Relaxed structures: R-3m YOF(0001) on Fd-3m Si(100)

6 cells of YOF(0001) on 5 of Si(100), with [1-210] along [011]; the film is strained by +1.4% and −2.4% in the plane and +0.7% along its normal. The learned potential PET-MAD placed the film on the substrate, for up to three pairs of terminations. DFT then relaxed up to 6 Å on each side of the interface, with the rest of the substrate held and the rest of the film rigid, and the same atoms of each slab alone.

The interface (36 F, 10 H, 36 O, 85 Si and 36 Y atoms), relaxed in r2SCAN+rVV10:
203
Lattice="3.8403 0 0 0 19.2015 0 0 0 56" pbc="T T F"
H 1.923 1.659 6.574
H 1.923 5.5 6.574
H 1.923 9.34 6.574
H 1.923 13.18 6.574
H 1.923 17.021 6.574
H 1.915 3.691 7.724
H 1.915 7.531 7.724
H 1.915 11.371 7.724
H 1.915 15.211 7.724
H 1.915 19.052 7.724
Si 1.92 2.223 7.948
Si 1.92 6.063 7.948
Si 1.92 9.904 7.948
Si 1.92 13.744 7.948
Si 1.92 17.584 7.948
Si 3.839 1.895 9.239
Si 3.839 5.736 9.239
Si 3.839 9.576 9.239
Si 3.839 13.416 9.239
Si 3.839 17.257 9.239
Si 0 3.818 10.595
Si 0 7.658 10.595
Si 0 11.498 10.595
Si 0 15.339 10.595
Si 0 19.179 10.595
Si 1.92 0.002 11.951
Si 1.92 3.842 11.951
Si 1.92 7.683 11.951
Si 1.92 11.523 11.951
Si 1.92 15.363 11.951
Si 1.92 1.92 13.306
Si 1.92 5.76 13.306
Si 1.92 9.601 13.306
Si 1.92 13.441 13.306
Si 1.92 17.281 13.306
Si 0 1.92 14.664
Si 0 5.76 14.664
Si 0 9.601 14.664
Si 0 13.441 14.664
Si 0 17.281 14.664
Si 0 0 16.022
Si 0 3.84 16.022
Si 0 7.681 16.022
Si 0 11.521 16.022
Si 0 15.361 16.022
Si 1.92 0 17.379
Si 1.92 3.84 17.379
Si 1.92 7.681 17.379
Si 1.92 11.521 17.379
Si 1.92 15.361 17.379
Si 1.92 1.92 18.737
Si 1.92 5.76 18.737
Si 1.92 9.601 18.737
Si 1.92 13.441 18.737
Si 1.92 17.281 18.737
Si 0 1.92 20.095
Si 0 5.76 20.095
Si 0 9.601 20.095
Si 0 13.441 20.095
Si 0 17.281 20.095
Si 0 0 21.453
Si 0 3.84 21.453
Si 0 7.681 21.453
Si 0 11.521 21.453
Si 0 15.361 21.453
Si 1.92 0 22.81
Si 1.92 3.84 22.81
Si 1.92 7.681 22.81
Si 1.92 11.521 22.81
Si 1.92 15.361 22.81
Si 1.92 1.92 24.168
Si 1.92 5.76 24.168
Si 1.92 9.601 24.168
Si 1.92 13.441 24.168
Si 1.92 17.281 24.168
Si 0 1.919 25.512
Si 3.839 5.761 25.531
Si 3.84 9.605 25.546
Si 0.001 17.254 25.518
Si 0 13.442 25.552
Si 0.003 19.193 26.834
Si 3.837 3.826 26.877
Si 3.838 7.673 26.903
Si 0.002 11.527 26.934
Si 0.013 15.361 26.934
Si 1.924 19.066 28.197
Si 1.916 3.948 28.256
Si 1.916 7.672 28.273
Si 1.921 11.367 28.336
Si 1.935 15.523 28.344
Si 1.922 1.881 29.304
Si 1.822 13.451 29.415
Si 1.962 5.777 29.66
Si 1.967 9.5 29.747
Si 1.926 17.376 29.759
F 1.925 1.707 31.036
F 1.907 13.526 31.217
F 0.02 4.087 31.837
F 0.021 10.615 32.012
F 1.931 7.419 32.051
F 0.011 16.855 32.115
Y 1.937 5.253 32.767
Y 1.933 17.893 32.771
Y 0.018 2.142 32.881
Y 0.014 8.418 32.864
Y 1.937 11.511 32.878
Y 0.012 14.8 32.934
O 0.014 19.168 33.236
O 1.938 3.016 33.448
O 0.015 6.235 33.435
O 0.015 12.718 33.408
O 1.933 15.703 33.429
O 1.936 9.482 33.525
O 1.934 18.01 35.027
O 0.017 2.037 35.133
O 1.936 5.211 35.128
O 0.016 8.424 35.147
O 1.936 11.659 35.133
O 0.013 14.856 35.171
Y 0.015 19.098 35.613
Y 1.937 3.1 35.71
Y 0.016 6.261 35.665
Y 1.936 9.457 35.718
Y 0.015 12.671 35.7
Y 1.934 15.878 35.724
F 1.937 0.905 36.711
F 0.015 16.995 36.732
F 0.017 4.137 36.764
F 1.936 7.343 36.76
F 0.016 10.568 36.757
F 1.934 13.765 36.761
F 1.936 3.132 38.104
F 0.016 6.333 38.104
F 1.936 9.533 38.104
F 0.016 12.733 38.104
F 1.936 15.933 38.104
F 0.016 19.134 38.104
Y 1.936 0.994 39.164
Y 0.016 4.194 39.164
Y 1.936 7.394 39.164
Y 0.016 10.595 39.164
Y 1.936 13.795 39.164
Y 0.016 16.995 39.164
O 0.015 2.039 39.727
O 1.935 5.239 39.727
O 0.015 8.439 39.727
O 1.935 11.64 39.727
O 0.015 14.84 39.727
O 1.935 18.04 39.727
O 1.937 1.001 41.447
O 0.016 4.201 41.447
O 1.937 7.401 41.447
O 0.016 10.601 41.447
O 1.937 13.802 41.447
O 0.016 17.002 41.447
Y 0.016 2.046 42.012
Y 1.937 5.246 42.012
Y 0.016 8.446 42.012
Y 1.937 11.646 42.012
Y 0.016 14.847 42.012
Y 1.937 18.047 42.012
F 1.936 3.108 43.07
F 0.016 6.308 43.07
F 1.936 9.509 43.07
F 0.016 12.709 43.07
F 1.936 15.909 43.07
F 0.016 19.109 43.07
F 0.016 2.066 44.422
F 1.936 5.266 44.422
F 0.016 8.466 44.422
F 1.936 11.666 44.422
F 0.016 14.867 44.422
F 1.936 18.067 44.422
Y 1.933 3.142 45.494
Y 0.013 6.343 45.494
Y 1.933 9.543 45.494
Y 0.013 12.743 45.494
Y 1.933 15.943 45.494
Y 0.013 19.144 45.494
O 1.935 0.986 46.062
O 0.015 4.186 46.062
O 1.935 7.386 46.062
O 0.015 10.586 46.062
O 1.935 13.787 46.062
O 0.015 16.987 46.062
O 1.938 3.166 47.749
O 0.017 6.367 47.749
O 1.938 9.567 47.749
O 0.017 12.767 47.749
O 1.938 15.967 47.749
O 0.017 19.168 47.749
Y 1.936 1.006 48.327
Y 0.016 4.206 48.327
Y 1.936 7.406 48.327
Y 0.016 10.607 48.327
Y 1.936 13.807 48.327
Y 0.016 17.007 48.327
F 0.019 2.102 49.405
F 1.939 5.303 49.405
F 0.019 8.503 49.405
F 1.939 11.703 49.405
F 0.019 14.903 49.405
F 1.939 18.104 49.405

The strained slab of R-3m YOF(0001) alone (36 F, 36 O and 36 Y atoms), relaxed in r2SCAN+rVV10:
108
Lattice="3.8403 0 0 0 19.2015 0 0 0 30.72" pbc="T T F"
F 1.945 0.866 6.557
F 0.025 4.067 6.557
F 1.945 7.267 6.557
F 0.025 10.467 6.557
F 1.945 13.667 6.557
F 0.025 16.868 6.557
Y 0.024 1.961 7.634
Y 1.944 5.161 7.634
Y 0.024 8.361 7.634
Y 1.944 11.561 7.634
Y 0.024 14.762 7.634
Y 1.944 17.962 7.634
O 1.944 3.001 8.206
O 0.024 6.202 8.206
O 1.944 9.402 8.206
O 0.024 12.602 8.206
O 1.944 15.802 8.206
O 0.024 19.003 8.206
O 0.024 1.984 9.892
O 1.944 5.184 9.892
O 0.024 8.384 9.892
O 1.944 11.584 9.892
O 0.024 14.785 9.892
O 1.944 17.985 9.892
Y 1.944 3.028 10.462
Y 0.024 6.228 10.462
Y 1.944 9.428 10.462
Y 0.024 12.629 10.462
Y 1.944 15.829 10.462
Y 0.024 19.029 10.462
F 1.944 0.904 11.522
F 0.024 4.104 11.522
F 1.944 7.305 11.522
F 0.024 10.505 11.522
F 1.944 13.705 11.522
F 0.024 16.905 11.522
F 1.943 3.088 12.885
F 0.023 6.288 12.885
F 1.943 9.488 12.885
F 0.023 12.688 12.885
F 1.943 15.889 12.885
F 0.023 19.089 12.885
Y 1.943 0.949 13.946
Y 0.023 4.149 13.946
Y 1.943 7.35 13.946
Y 0.023 10.55 13.946
Y 1.943 13.75 13.946
Y 0.023 16.95 13.946
O 0.023 1.994 14.509
O 1.943 5.194 14.509
O 0.023 8.395 14.509
O 1.943 11.595 14.509
O 0.023 14.795 14.509
O 1.943 17.995 14.509
O 1.944 0.956 16.228
O 0.024 4.156 16.228
O 1.944 7.356 16.228
O 0.024 10.557 16.228
O 1.944 13.757 16.228
O 0.024 16.957 16.228
Y 0.024 2.001 16.794
Y 1.944 5.201 16.794
Y 0.024 8.401 16.794
Y 1.944 11.602 16.794
Y 0.024 14.802 16.794
Y 1.944 18.002 16.794
F 1.944 3.063 17.852
F 0.023 6.264 17.852
F 1.944 9.464 17.852
F 0.023 12.664 17.852
F 1.944 15.864 17.852
F 0.023 19.065 17.852
F 0.023 2.021 19.204
F 1.943 5.221 19.204
F 0.023 8.421 19.204
F 1.943 11.622 19.204
F 0.023 14.822 19.204
F 1.943 18.022 19.204
Y 1.94 3.098 20.275
Y 0.02 6.298 20.275
Y 1.94 9.498 20.275
Y 0.02 12.698 20.275
Y 1.94 15.899 20.275
Y 0.02 19.099 20.275
O 1.943 0.941 20.843
O 0.023 4.141 20.843
O 1.943 7.341 20.843
O 0.023 10.541 20.843
O 1.943 13.742 20.843
O 0.023 16.942 20.843
O 1.945 3.122 22.53
O 0.025 6.322 22.53
O 1.945 9.522 22.53
O 0.025 12.722 22.53
O 1.945 15.923 22.53
O 0.025 19.123 22.53
Y 1.944 0.961 23.109
Y 0.024 4.161 23.109
Y 1.944 7.361 23.109
Y 0.024 10.562 23.109
Y 1.944 13.762 23.109
Y 0.024 16.962 23.109
F 0.026 2.057 24.186
F 1.946 5.258 24.186
F 0.026 8.458 24.186
F 1.946 11.658 24.186
F 0.026 14.858 24.186
F 1.946 18.059 24.186
